Relaxed surfaces of CsAlSb4 (Pnma)

Miller indices refer to the conventional cell with roughly a = 10.7 Å, b = 4.3 Å, c = 18.5 Å. A slab's termination, or an adsorbate's site, needn't be the most stable one. Unless it was free, the lattice is the bulk crystal's, which may come from another functional.

A (001) slab (8 Al, 8 Cs and 32 Sb atoms), relaxed in r2SCAN+rVV10 with the first 24 atoms held:
48
Lattice="8.4989 0 0 0 10.8314 0 0 0 34.9979" pbc="T T F"
Sb 3.187 9.873 13.756
Sb 7.437 9.873 13.756
Sb 1.062 6.351 14.049
Sb 5.312 6.351 14.049
Sb 1.062 0.935 14.149
Sb 5.312 0.935 14.149
Sb 3.187 4.457 14.442
Sb 7.437 4.457 14.442
Al 3.187 8.966 16.277
Al 7.437 8.966 16.277
Sb 1.062 7.389 16.702
Sb 5.312 7.389 16.702
Cs 1.062 3.52 17.499
Cs 5.312 3.52 17.499
Sb 3.187 0.329 17.849
Sb 7.437 0.329 17.849
Sb 1.062 10.502 19.658
Sb 5.312 10.502 19.658
Cs 3.187 7.311 20.008
Cs 7.437 7.311 20.008
Sb 3.187 3.443 20.805
Sb 7.437 3.443 20.805
Al 1.062 1.866 21.23
Al 5.312 1.866 21.23
Cs 7.437 2.481 8.233
Sb 1.055 5.64 8.537
Sb 5.319 5.64 8.537
Sb 3.187 5.739 10.383
Sb 7.437 5.785 10.414
Cs 1.084 8.932 10.738
Cs 5.29 8.932 10.738
Sb 1.065 1.972 11.485
Sb 5.309 1.972 11.485
Al 3.187 3.527 11.913
Al 7.437 3.543 11.937
Sb 1.051 6.253 23.017
Sb 5.323 6.253 23.017
Sb 3.187 10.011 23.409
Sb 7.437 4.338 23.495
Sb 3.187 4.362 23.484
Sb 7.437 9.925 23.458
Sb 1.023 1.093 23.8
Sb 5.351 1.093 23.8
Al 1.023 7.808 25.127
Al 5.351 7.808 25.127
Sb 3.187 8.949 26.117
Sb 7.437 8.999 26.209
Cs 3.187 1.941 26.718

A (101) slab (8 Al, 8 Cs and 32 Sb atoms), relaxed in r2SCAN+rVV10:
48
Lattice="4.2494 0 0 0 21.5394 0 0 0 33.7575" pbc="T T F"
Sb 1.062 0.028 8.498
Sb 3.187 4.128 8.664
Cs 3.187 9.962 8.683
Al 3.187 1.474 8.915
Sb 3.187 13.801 9.39
Cs 3.187 18.597 9.721
Sb 1.062 7.308 10.327
Sb 1.062 15.394 10.366
Sb 1.062 4.481 10.561
Sb 1.062 11.503 11.466
Sb 3.187 0.782 11.651
Al 3.187 7.716 11.896
Sb 1.062 20.534 12.37
Al 1.062 13.926 12.628
Sb 3.187 10.199 12.921
Sb 3.187 17.165 13.736
Sb 3.187 5.959 13.906
Sb 3.187 14.353 14.198
Cs 1.062 2.809 14.383
Al 1.062 20.444 15.08
Sb 1.062 7.21 15.37
Sb 1.062 17.802 15.567
Cs 1.062 11.422 15.867
Sb 3.187 0.079 16.214
Sb 1.062 5.368 17.543
Cs 3.187 15.564 17.891
Sb 3.187 9.184 18.191
Sb 3.187 19.777 18.388
Al 3.187 6.542 18.678
Cs 3.187 2.637 19.375
Sb 1.062 12.633 19.56
Sb 1.062 21.027 19.852
Sb 1.062 9.822 20.021
Sb 1.062 16.787 20.836
Al 3.187 13.061 21.13
Sb 3.187 6.452 21.387
Al 1.062 19.27 21.861
Sb 1.062 4.665 22.107
Sb 3.187 15.483 22.292
Sb 3.187 0.966 23.197
Sb 3.187 11.592 23.392
Sb 3.187 19.678 23.43
Cs 1.062 8.389 24.036
Sb 1.062 13.186 24.367
Al 1.062 3.972 24.843
Sb 1.062 1.319 25.094
Cs 1.062 17.024 25.074
Sb 3.187 5.419 25.259

A (001) slab (4 Al, 4 Cs and 16 Sb atoms), relaxed in r2SCAN+rVV10 with the first 12 atoms held:
24
Lattice="4.2494 0 0 0 10.8314 0 0 0 34.2006" pbc="T T F"
Sb 3.187 9.873 13.756
Sb 1.062 6.351 14.049
Sb 1.062 0.935 14.149
Sb 3.187 4.457 14.442
Al 3.187 8.966 16.277
Sb 1.062 7.389 16.702
Cs 1.062 3.52 17.499
Sb 3.187 0.329 17.849
Sb 1.062 10.502 19.658
Cs 3.187 7.311 20.008
Sb 3.187 3.443 20.805
Al 1.062 1.866 21.23
Cs 3.187 2.579 8.323
Sb 1.062 5.72 8.493
Sb 3.187 5.825 10.41
Cs 1.062 8.909 10.758
Sb 1.062 1.989 11.497
Al 3.187 3.588 11.911
Sb 1.062 6.269 22.987
Sb 3.187 10.017 23.321
Sb 3.187 4.401 23.477
Sb 1.062 1.064 23.817
Al 1.062 7.748 25.174
Sb 3.187 9.031 26.064

A (103) slab (8 Al, 8 Cs and 32 Sb atoms), relaxed in r2SCAN+rVV10 with the first 26 atoms held:
48
Lattice="4.2494 0 0 0 37.45 0 0 0 30.6843" pbc="T T F"
Sb 3.187 3.936 12.581
Sb 1.062 33.372 12.719
Sb 3.187 29.705 13.222
Sb 1.062 17.918 13.271
Cs 1.062 22.332 13.311
Sb 3.187 10.804 13.575
Sb 3.187 37.215 13.599
Al 3.187 34.529 13.871
Sb 1.062 12.643 14.175
Sb 1.062 26.085 14.543
Sb 1.062 31.152 14.505
Al 3.187 27.664 14.958
Cs 3.187 6.896 15.196
Cs 1.062 2.359 15.488
Al 1.062 19.042 15.726
Sb 3.187 20.621 16.142
Sb 3.187 15.553 16.18
Sb 3.187 34.063 16.509
Al 1.062 12.177 16.813
Sb 1.062 9.491 17.086
Sb 1.062 35.901 17.11
Cs 3.187 24.374 17.373
Sb 3.187 28.787 17.413
Sb 1.062 17.001 17.462
Sb 3.187 13.334 17.966
Sb 1.062 5.32 18.103
Sb 1.062 3.089 8.675
Sb 3.187 1.214 8.856
Cs 3.187 34.924 9.978
Sb 3.187 6.042 10.701
Sb 3.187 11.314 10.681
Al 1.062 9.769 10.866
Al 1.062 2.791 11.371
Sb 1.062 0.125 11.675
Sb 3.187 18.992 11.756
Cs 3.187 14.999 11.99
Sb 1.062 7.43 12.054
Sb 3.187 1.825 18.631
Cs 1.062 31.707 18.695
Sb 1.062 27.713 18.928
Sb 3.187 9.131 19.009
Al 3.187 6.465 19.313
Al 3.187 36.937 19.818
Sb 1.062 3.213 19.983
Sb 1.062 35.392 20.003
Cs 1.062 11.782 20.706
Sb 1.062 8.041 21.828
Sb 3.187 6.167 22.009

A (102) slab (8 Al, 8 Cs and 32 Sb atoms), relaxed in r2SCAN+rVV10 with the first 27 atoms held:
48
Lattice="4.2494 0 0 0 28.5641 0 0 0 32.4141" pbc="T T F"
Sb 1.062 26.576 12.375
Al 1.062 11.936 12.627
Sb 1.062 19.076 12.793
Sb 3.187 13.409 13.333
Al 3.187 20.548 13.499
Sb 1.062 24.06 13.711
Al 3.187 27.495 13.725
Sb 3.187 5.909 13.751
Sb 1.062 9.605 13.947
Sb 3.187 1.62 13.964
Cs 3.187 16.862 15.25
Sb 3.187 12.466 16.022
Sb 3.187 21.189 16.121
Sb 3.187 26.54 16.228
Cs 1.062 3.812 16.309
Cs 3.187 8.323 16.877
Sb 1.062 14.159 16.958
Sb 1.062 19.51 17.064
Sb 1.062 28.233 17.164
Cs 1.062 23.837 17.936
Sb 3.187 2.53 19.238
Sb 1.062 10.515 19.222
Sb 1.062 6.226 19.435
Al 1.062 13.204 19.461
Sb 3.187 16.639 19.475
Al 1.062 20.151 19.687
Sb 1.062 27.29 19.853
Cs 3.187 8.69 8.445
Sb 3.187 12.85 8.756
Sb 3.187 3.908 9.372
Sb 1.062 5.729 9.796
Cs 3.187 0.045 9.992
Sb 1.062 11.44 9.98
Cs 1.062 15.54 10.862
Sb 1.062 2.344 12.142
Sb 3.187 22.905 12.163
Al 1.062 5.014 12.395
Sb 3.187 8.418 12.433
Sb 3.187 21.637 19.799
Al 3.187 0.156 20.142
Sb 1.062 3.733 20.777
Al 3.187 7.105 20.841
Sb 3.187 14.127 20.803
Sb 3.187 9.786 21.033
Sb 1.062 17.796 21.038
Cs 1.062 12.09 23.195
Sb 3.187 6.282 23.436
Sb 1.062 8.147 23.632

A (203) slab (12 Al, 12 Cs and 48 Sb atoms), relaxed in r2SCAN+rVV10 with the first 40 atoms held:
72
Lattice="4.2494 0 0 0 49.4205 0 0 0 32.1404" pbc="T T F"
Cs 3.187 30.355 12.661
Sb 3.187 2.988 12.901
Al 1.062 13.389 13.051
Sb 3.187 7.263 13.302
Sb 1.062 36.119 13.575
Sb 3.187 43.197 13.751
Sb 1.062 10.893 14.025
Sb 3.187 14.745 13.96
Sb 1.062 20.432 14.235
Sb 3.187 24.284 14.171
Sb 1.062 41.4 14.445
Sb 3.187 48.478 14.621
Sb 1.062 27.914 14.893
Al 3.187 21.788 15.144
Sb 1.062 32.189 15.295
Cs 1.062 4.822 15.535
Sb 1.062 0.599 15.789
Sb 1.062 25.233 15.856
Al 1.062 34.817 15.916
Cs 1.062 45.559 15.925
Cs 3.187 17.89 16.351
Al 3.187 28.631 16.36
Sb 3.187 38.215 16.421
Sb 3.187 13.429 16.487
Cs 3.187 9.205 16.741
Sb 3.187 31.259 16.981
Al 1.062 41.66 17.132
Sb 3.187 35.534 17.383
Sb 1.062 14.97 17.655
Sb 3.187 22.048 17.832
Sb 3.187 43.016 18.041
Sb 1.062 39.164 18.106
Sb 3.187 3.135 18.251
Sb 1.062 48.703 18.316
Sb 1.062 20.251 18.525
Sb 3.187 27.329 18.702
Sb 1.062 6.765 18.974
Al 3.187 0.639 19.225
Sb 1.062 11.04 19.376
Cs 1.062 33.093 19.615
Cs 3.187 10.776 8.447
Sb 3.187 5.902 8.687
Cs 3.187 1.992 8.751
Sb 1.062 7.648 9.359
Sb 3.187 14.85 9.36
Sb 3.187 45.584 9.951
Sb 1.062 13.274 10.362
Sb 1.062 41.609 10.874
Sb 1.062 49.076 10.862
Al 3.187 43.135 11.006
Sb 1.062 3.963 11.198
Sb 1.062 46.369 11.718
Al 1.062 6.572 11.83
Cs 1.062 17.217 11.821
Al 3.187 0.389 12.304
Cs 3.187 38.934 12.317
Sb 3.187 9.934 12.356
Sb 3.187 34.423 12.793
Sb 1.062 29.026 19.48
Sb 1.062 4.119 19.937
Al 1.062 13.649 19.973
Cs 1.062 24.504 19.959
Al 3.187 7.446 20.478
Sb 3.187 17.036 20.575
Sb 3.187 10.068 21.068
Al 1.062 20.267 21.281
Sb 3.187 14.335 21.441
Sb 3.187 21.798 21.378
Sb 1.062 17.826 22.339
Sb 3.187 6.252 22.928
Sb 1.062 8.063 23.405
Cs 1.062 12.009 23.545
